Relaxed structures from a DFT study of Sn on W's site at the 1/2⟨111⟩ 71° mixed dislocation in W (Im-3m)

They can include metastable forms and reference structures, such as a clean host or a free molecule. Learned potentials proposed many of the starting structures, and made any amorphous part.

The defect in the dipole's cell (SnW608), relaxed in PBEsol with the first 414 atoms held:
609
Lattice="37.532 0 -0.4553 1.2473 31.2353 0.4388 0 0 8.1959" pbc="T T T"
W 36.922 8.81 -0.157
W 33.022 10.916 -0.154
W 36.726 13.341 -0.213
W 25.342 1.913 -0.13
W 33.29 2.059 -0.055
W 29.279 4.149 -0.1
W 21.42 4.219 -0.142
W 37.208 4.397 -0.07
W 25.363 6.362 -0.116
W 33.159 6.452 -0.11
W 17.566 6.561 -0.118
W 29.231 8.595 -0.12
W 21.526 8.669 -0.101
W 25.385 10.83 -0.106
W 17.797 11.057 -0.054
W 21.614 13.177 -0.065
W 37.399 0.061 0.01
W 13.908 8.953 -0.039
W 6.756 9.249 0.12
W 10.371 11.446 0.058
W 6.653 13.708 0.131
W 2.994 11.273 0.212
W 22.564 31.059 0.244
W 3.523 6.744 0.343
W 3.838 2.419 0.469
W 7.911 0.322 0.568
W 7.907 4.784 0.565
W 15.943 0.062 0.672
W 20.04 2.066 0.737
W 11.978 2.424 0.666
W 35.546 11.012 0.735
W 27.98 1.911 0.811
W 24.043 4.155 0.781
W 31.907 4.207 0.823
W 16.131 4.413 0.751
W 27.957 6.356 0.797
W 20.171 6.474 0.792
W 35.771 6.537 0.798
W 12.288 6.76 0.789
W 24.091 8.611 0.802
W 31.803 8.641 0.783
W 16.423 8.842 0.838
W 27.934 10.818 0.79
W 20.313 10.959 0.836
W 35.968 2.169 0.872
W 12.826 11.303 0.92
W 16.62 13.393 0.892
W 16.709 17.959 0.935
W 9.076 9.259 1.008
W 9.16 13.718 0.997
W 12.926 15.843 0.955
W 9.161 18.182 1.005
W 5.337 20.39 1.029
W 12.977 20.359 0.983
W 16.852 22.491 0.982
W 9.16 22.655 1.008
W 13.052 24.835 1.013
W 5.264 24.85 1.003
W 17.036 26.93 1.043
W 9.16 27.111 1.008
W 5.193 29.272 0.968
W 13.122 29.267 1.047
W 5.451 11.428 1.072
W 1.678 13.475 1.123
W 5.385 15.907 1.051
W 1.912 8.925 1.174
W 2.36 4.516 1.311
W 6.277 6.861 1.318
W 2.561 0.18 1.399
W 6.558 2.53 1.437
W 10.575 0.283 1.526
W 14.682 2.297 1.61
W 10.719 4.663 1.593
W 22.698 1.971 1.667
W 30.627 1.967 1.747
W 26.66 4.128 1.707
W 18.784 4.309 1.671
W 34.549 4.293 1.742
W 22.768 6.404 1.702
W 30.556 6.389 1.712
W 14.949 6.658 1.708
W 26.66 8.584 1.707
W 18.968 8.748 1.732
W 34.368 8.715 1.682
W 30.483 10.849 1.685
W 22.843 10.88 1.731
W 11.452 9.096 1.848
W 15.3 11.17 1.795
W 19.111 13.28 1.779
W 15.421 15.735 1.838
W 7.911 11.514 1.931
W 11.654 13.638 1.864
W 7.902 15.95 1.929
W 11.69 18.141 1.892
W 15.507 20.279 1.878
W 7.886 20.421 1.924
W 4.017 22.598 1.932
W 11.729 22.629 1.912
W 15.649 24.765 1.923
W 7.863 24.883 1.917
W 3.912 27.032 1.891
W 11.777 27.084 1.933
W 7.839 29.327 1.903
W 4.376 9.074 2.019
W 4.16 13.613 1.998
W 4.102 18.114 1.963
W 15.78 29.173 1.978
W 19.877 31.177 2.043
W 0.517 11.131 2.072
W 0.861 6.637 2.158
W 35.952 31.177 2.249
W 5.245 0.282 2.342
W 1.129 2.289 2.257
W 5.096 4.655 2.27
W 9.261 2.533 2.429
W 13.256 0.18 2.469
W 17.369 2.176 2.541
W 9.531 6.867 2.54
W 36.726 13.341 2.519
W 25.342 1.913 2.602
W 29.279 4.149 2.632
W 21.42 4.219 2.59
W 13.451 4.529 2.555
W 25.363 6.362 2.616
W 33.159 6.452 2.622
W 17.566 6.561 2.614
W 29.231 8.595 2.612
W 21.526 8.669 2.631
W 36.922 8.81 2.575
W 25.385 10.83 2.626
W 33.022 10.916 2.578
W 37.399 0.061 2.742
W 33.29 2.059 2.677
W 37.208 4.397 2.662
W 13.908 8.953 2.693
W 17.797 11.057 2.678
W 21.614 13.177 2.667
W 14.137 13.515 2.74
W 17.91 15.619 2.723
W 10.371 11.446 2.79
W 10.42 15.925 2.807
W 14.206 18.062 2.78
W 6.628 18.173 2.849
W 18.023 20.182 2.768
W 10.435 20.409 2.82
W 6.588 22.644 2.835
W 14.294 22.57 2.815
W 18.254 24.677 2.832
W 2.66 24.786 2.824
W 10.456 24.877 2.831
W 6.541 27.09 2.815
W 2.529 29.18 2.769
W 10.478 29.326 2.844
W 6.756 9.249 2.852
W 2.994 11.273 2.944
W 6.653 13.708 2.863
W 2.88 15.809 2.904
W 2.798 20.323 2.869
W 14.401 27.02 2.856
W 18.451 29.062 2.905
W 22.564 31.059 2.976
W 3.523 6.744 3.075
W 3.838 2.419 3.201
W 7.911 0.322 3.3
W 7.907 4.784 3.297
W 15.943 0.062 3.404
W 11.978 2.424 3.398
W 27.98 1.911 3.543
W 20.04 2.066 3.469
W 24.043 4.155 3.513
W 16.131 4.413 3.483
W 27.957 6.356 3.529
W 20.171 6.474 3.524
W 35.771 6.537 3.53
W 12.288 6.76 3.521
W 24.091 8.611 3.534
W 31.803 8.641 3.515
W 27.934 10.818 3.522
W 35.546 11.012 3.467
W 35.968 2.169 3.604
W 31.907 4.207 3.555
W 16.423 8.842 3.57
W 20.313 10.959 3.568
W 16.62 13.393 3.624
W 9.076 9.259 3.741
W 12.826 11.303 3.652
W 9.16 13.718 3.729
W 12.926 15.843 3.687
W 16.709 17.959 3.667
W 9.161 18.182 3.737
W 12.977 20.359 3.715
W 16.852 22.491 3.714
W 9.16 22.655 3.74
W 13.052 24.835 3.745
W 5.264 24.85 3.735
W 9.16 27.111 3.74
W 5.193 29.272 3.7
W 5.451 11.428 3.804
W 5.385 15.907 3.783
W 5.337 20.39 3.761
W 17.036 26.93 3.775
W 13.122 29.267 3.779
W 1.912 8.925 3.906
W 1.678 13.475 3.855
W 2.36 4.516 4.043
W 6.277 6.861 4.05
W 2.561 0.18 4.131
W 6.558 2.53 4.169
W 10.576 0.283 4.258
W 14.682 2.297 4.342
W 10.719 4.663 4.325
W 22.698 1.971 4.399
W 26.66 4.128 4.439
W 18.784 4.309 4.403
W 22.768 6.404 4.434
W 30.556 6.389 4.444
W 14.949 6.658 4.44
W 26.66 8.584 4.439
W 34.368 8.715 4.414
W 30.483 10.849 4.417
W 30.627 1.967 4.479
W 34.549 4.293 4.474
W 18.968 8.748 4.464
W 22.843 10.88 4.463
W 15.3 11.17 4.526
W 19.111 13.28 4.511
W 11.452 9.096 4.58
W 11.655 13.638 4.596
W 15.421 15.735 4.57
W 11.69 18.141 4.624
W 15.507 20.279 4.61
W 11.729 22.629 4.644
W 7.863 24.883 4.649
W 3.912 27.032 4.623
W 7.839 29.327 4.635
W 7.911 11.514 4.663
W 4.16 13.613 4.73
W 7.902 15.95 4.661
W 4.102 18.114 4.695
W 7.886 20.421 4.656
W 4.017 22.598 4.664
W 15.649 24.765 4.655
W 11.777 27.084 4.665
W 15.78 29.173 4.71
W 4.376 9.074 4.751
W 0.517 11.131 4.804
W 19.877 31.177 4.775
W 0.861 6.637 4.89
W 1.129 2.289 4.989
W 5.096 4.655 5.002
W 35.952 31.177 4.981
W 5.245 0.282 5.074
W 13.256 0.18 5.201
W 9.261 2.533 5.161
W 25.342 1.913 5.334
W 17.369 2.176 5.273
W 21.42 4.219 5.322
W 13.451 4.529 5.287
W 25.363 6.362 5.348
W 17.566 6.561 5.346
W 9.53 6.866 5.272
W 29.231 8.595 5.344
W 36.922 8.81 5.307
W 33.022 10.916 5.31
W 36.726 13.341 5.251
W 33.29 2.059 5.409
W 29.279 4.149 5.364
W 37.207 4.397 5.394
W 33.159 6.452 5.354
W 21.526 8.669 5.363
W 13.908 8.953 5.425
W 25.385 10.83 5.358
W 17.797 11.057 5.41
W 21.614 13.177 5.399
W 37.399 0.061 5.474
W 10.371 11.446 5.522
W 14.137 13.515 5.472
W 17.91 15.619 5.455
W 10.42 15.925 5.539
W 14.206 18.062 5.511
W 18.023 20.182 5.5
W 14.294 22.57 5.547
W 6.541 27.09 5.547
W 2.529 29.18 5.501
W 6.756 9.249 5.584
W 6.653 13.708 5.595
W 2.88 15.809 5.636
W 6.628 18.173 5.581
W 2.798 20.323 5.601
W 10.435 20.409 5.552
W 6.588 22.644 5.567
W 18.254 24.677 5.564
W 2.66 24.786 5.556
W 10.456 24.877 5.563
W 14.401 27.02 5.588
W 18.451 29.062 5.637
W 10.478 29.326 5.576
W 2.994 11.273 5.676
W 22.564 31.059 5.708
W 3.523 6.744 5.807
W 3.838 2.419 5.933
W 7.911 0.322 6.032
W 7.907 4.784 6.029
W 15.943 0.062 6.136
W 11.978 2.424 6.13
W 20.04 2.066 6.201
W 24.043 4.155 6.245
W 16.131 4.413 6.215
W 31.803 8.641 6.246
W 35.546 11.012 6.199
W 27.98 1.911 6.275
W 35.968 2.169 6.336
W 31.907 4.207 6.287
W 27.957 6.356 6.261
W 20.171 6.474 6.256
W 35.771 6.537 6.262
W 12.288 6.76 6.253
W 24.091 8.611 6.266
W 16.423 8.842 6.302
W 27.934 10.818 6.254
W 20.313 10.959 6.3
W 12.826 11.303 6.384
W 16.62 13.393 6.356
W 12.926 15.843 6.419
W 16.709 17.959 6.399
W 12.977 20.359 6.447
W 16.852 22.491 6.446
W 5.193 29.272 6.432
W 9.076 9.26 6.472
W 5.451 11.428 6.536
W 9.16 13.718 6.46
W 5.385 15.907 6.515
W 9.161 18.182 6.469
W 5.337 20.39 6.493
W 9.16 22.655 6.472
W 13.052 24.835 6.477
W 5.264 24.85 6.467
W 17.036 26.93 6.507
W 9.16 27.111 6.472
W 13.122 29.267 6.511
W 1.912 8.925 6.638
W 1.678 13.475 6.587
W 2.36 4.516 6.775
W 6.277 6.861 6.782
W 2.561 0.18 6.863
W 6.558 2.53 6.901
W 10.575 0.283 6.99
W 22.698 1.971 7.132
W 14.682 2.297 7.074
W 18.784 4.309 7.135
W 10.719 4.663 7.057
W 34.368 8.715 7.146
W 30.483 10.849 7.149
W 30.627 1.967 7.211
W 26.66 4.128 7.171
W 34.549 4.293 7.206
W 22.768 6.404 7.166
W 30.556 6.389 7.176
W 14.949 6.658 7.172
W 26.66 8.584 7.171
W 18.968 8.748 7.196
W 22.843 10.88 7.195
W 19.111 13.28 7.243
W 11.452 9.096 7.312
W 15.3 11.17 7.259
W 11.654 13.638 7.328
W 15.421 15.735 7.302
W 15.507 20.279 7.342
W 7.911 11.514 7.395
W 7.902 15.95 7.393
W 4.102 18.114 7.427
W 11.69 18.141 7.356
W 7.886 20.421 7.388
W 4.017 22.598 7.396
W 11.729 22.629 7.376
W 15.649 24.765 7.387
W 7.863 24.883 7.381
W 3.912 27.032 7.355
W 11.777 27.084 7.397
W 15.78 29.173 7.442
W 7.839 29.327 7.367
W 4.376 9.074 7.483
W 0.517 11.131 7.536
W 4.16 13.613 7.462
W 19.877 31.177 7.507
W 0.861 6.637 7.622
W 1.129 2.289 7.721
W 5.096 4.655 7.734
W 35.952 31.177 7.713
W 5.245 0.282 7.806
W 13.256 0.18 7.933
W 9.261 2.532 7.893
W 17.369 2.176 8.005
W 13.451 4.529 8.019
W 9.531 6.866 8.004
W 14.137 13.515 8.204
W 17.91 15.619 8.187
W 14.206 18.062 8.244
W 18.023 20.182 8.232
W 2.529 29.18 8.234
W 10.42 15.925 8.271
W 6.628 18.173 8.313
W 2.798 20.323 8.333
W 10.435 20.409 8.284
W 6.588 22.644 8.299
W 14.294 22.57 8.279
W 18.254 24.677 8.296
W 2.66 24.786 8.288
W 10.456 24.877 8.295
W 14.401 27.02 8.32
W 6.541 27.09 8.279
W 10.478 29.326 8.308
W 2.88 15.809 8.368
W 18.451 29.062 8.369
W 29.192 13.065 -0.135
W 26.233 24.383 0.175
W 22.366 26.712 0.159
W 26.555 28.709 0.284
W 30.726 26.587 0.439
W 30.574 30.959 0.371
W 34.692 28.95 0.456
W 35.31 20.103 0.647
W 34.962 24.602 0.559
W 35.434 15.552 0.69
W 31.663 17.62 0.725
W 31.522 22.143 0.738
W 24.13 13.097 0.821
W 31.718 13.124 0.751
W 27.918 15.286 0.785
W 24.166 17.601 0.847
W 27.899 19.697 0.785
W 20.399 15.503 0.875
W 20.519 20.068 0.918
W 24.367 22.142 0.866
W 1.455 22.523 1.033
W 20.87 24.58 1.004
W 1.271 26.945 0.973
W 1.592 18.017 1.08
W 25.091 26.583 1.123
W 21.136 28.943 1.104
W 25.244 30.958 1.188
W 29.261 28.712 1.275
W 33.26 31.061 1.314
W 29.549 24.391 1.4
W 33.458 26.721 1.402
W 37.384 29.07 1.387
W 37.811 20.224 1.526
W 37.582 24.702 1.462
W 34.23 13.221 1.636
W 37.922 15.684 1.569
W 34.144 17.76 1.595
W 30.366 19.815 1.643
W 33.934 22.307 1.554
W 26.658 13.055 1.709
W 30.437 15.329 1.665
W 26.661 17.518 1.716
W 26.757 21.978 1.691
W 22.893 15.394 1.758
W 19.2 17.845 1.821
W 22.993 19.935 1.791
W 19.396 22.396 1.874
W 23.526 24.48 1.926
W 19.688 26.826 1.963
W 23.841 28.816 2.049
W 27.909 26.456 2.141
W 27.908 30.918 2.144
W 31.985 28.825 2.242
W 36.145 26.841 2.331
W 36.443 22.427 2.424
W 32.299 24.494 2.372
W 32.94 15.428 2.543
W 36.628 17.895 2.475
W 32.836 19.955 2.514
W 29.192 13.066 2.597
W 25.399 15.31 2.64
W 29.168 17.523 2.587
W 21.684 17.722 2.704
W 25.447 19.794 2.65
W 29.076 21.993 2.654
W 21.909 22.284 2.749
W 26.292 24.372 2.901
W 22.367 26.711 2.891
W 26.557 28.71 3.016
W 30.574 30.959 3.103
W 30.727 26.594 3.168
W 34.693 28.95 3.187
W 34.959 24.601 3.291
W 35.434 15.552 3.421
W 31.658 17.631 3.45
W 35.308 20.106 3.378
W 31.463 22.157 3.447
W 31.717 13.123 3.483
W 27.917 15.288 3.515
W 27.907 19.717 3.513
W 24.13 13.098 3.554
W 20.399 15.503 3.607
W 24.167 17.598 3.578
W 20.517 20.067 3.648
W 24.375 22.142 3.586
W 20.87 24.582 3.736
W 1.27 26.945 3.704
W 1.592 18.017 3.812
W 1.452 22.523 3.766
W 21.137 28.943 3.836
W 25.103 26.575 3.851
W 25.244 30.958 3.92
W 29.262 28.713 4.006
W 33.26 31.06 4.047
W 29.538 24.412 4.1
W 33.459 26.724 4.135
W 37.383 29.07 4.119
W 37.582 24.703 4.196
W 37.921 15.683 4.302
W 34.141 17.759 4.329
W 37.81 20.224 4.26
W 33.909 22.311 4.286
W 26.659 13.055 4.442
W 34.229 13.22 4.368
W 30.438 15.331 4.398
W 30.372 19.804 4.38
W 26.738 21.965 4.429
W 22.893 15.394 4.491
W 26.663 17.525 4.451
W 22.992 19.935 4.522
W 19.2 17.845 4.553
W 19.395 22.395 4.606
W 23.533 24.477 4.653
W 19.689 26.826 4.694
W 23.841 28.816 4.779
W 27.907 26.468 4.875
W 27.908 30.918 4.877
W 31.988 28.829 4.973
W 32.301 24.498 5.101
W 36.144 26.841 5.063
W 36.627 17.895 5.206
W 32.832 19.961 5.239
W 36.434 22.427 5.154
W 29.192 13.066 5.329
W 32.942 15.426 5.273
W 29.164 17.526 5.314
W 29.062 22.011 5.314
W 25.401 15.313 5.371
W 21.682 17.722 5.435
W 25.443 19.785 5.38
W 21.9 22.285 5.476
W 26.308 24.37 5.64
W 22.368 26.709 5.622
W 26.556 28.71 5.747
W 30.575 30.96 5.835
W 30.735 26.602 5.901
W 34.692 28.95 5.92
W 34.957 24.601 6.023
W 35.306 20.105 6.11
W 31.718 13.122 6.215
W 27.918 15.287 6.248
W 35.434 15.552 6.154
W 31.661 17.622 6.186
W 27.916 19.728 6.245
W 31.437 22.154 6.172
W 24.13 13.098 6.286
W 20.399 15.503 6.34
W 24.164 17.598 6.311
W 24.34 22.139 6.316
W 20.516 20.067 6.381
W 1.271 26.946 6.437
W 1.592 18.017 6.544
W 1.453 22.523 6.498
W 20.868 24.582 6.469
W 25.097 26.58 6.578
W 21.137 28.943 6.567
W 29.26 28.712 6.74
W 25.243 30.958 6.652
W 29.52 24.448 6.782
W 33.26 31.061 6.78
W 37.582 24.701 6.926
W 33.459 26.721 6.868
W 37.384 29.071 6.851
W 37.921 15.684 7.034
W 37.808 20.225 6.99
W 33.916 22.311 7.01
W 34.23 13.219 7.1
W 30.437 15.33 7.128
W 34.143 17.76 7.059
W 30.38 19.79 7.104
W 26.677 21.967 7.136
W 26.659 13.056 7.173
W 22.894 15.394 7.222
W 26.658 17.517 7.177
W 19.2 17.845 7.285
W 22.989 19.933 7.255
W 19.395 22.396 7.34
W 23.527 24.481 7.385
W 19.688 26.826 7.426
W 23.839 28.817 7.511
W 27.895 26.464 7.614
W 27.908 30.919 7.609
W 31.984 28.825 7.707
W 32.297 24.492 7.833
W 36.145 26.842 7.794
W 36.629 17.895 7.938
W 36.433 22.427 7.885
W 32.94 15.429 8.005
W 29.167 17.521 8.047
W 32.836 19.955 7.974
W 25.4 15.314 8.104
W 25.443 19.79 8.11
Sn 29.058 22.084 8.097
W 21.682 17.722 8.169
W 21.911 22.286 8.214
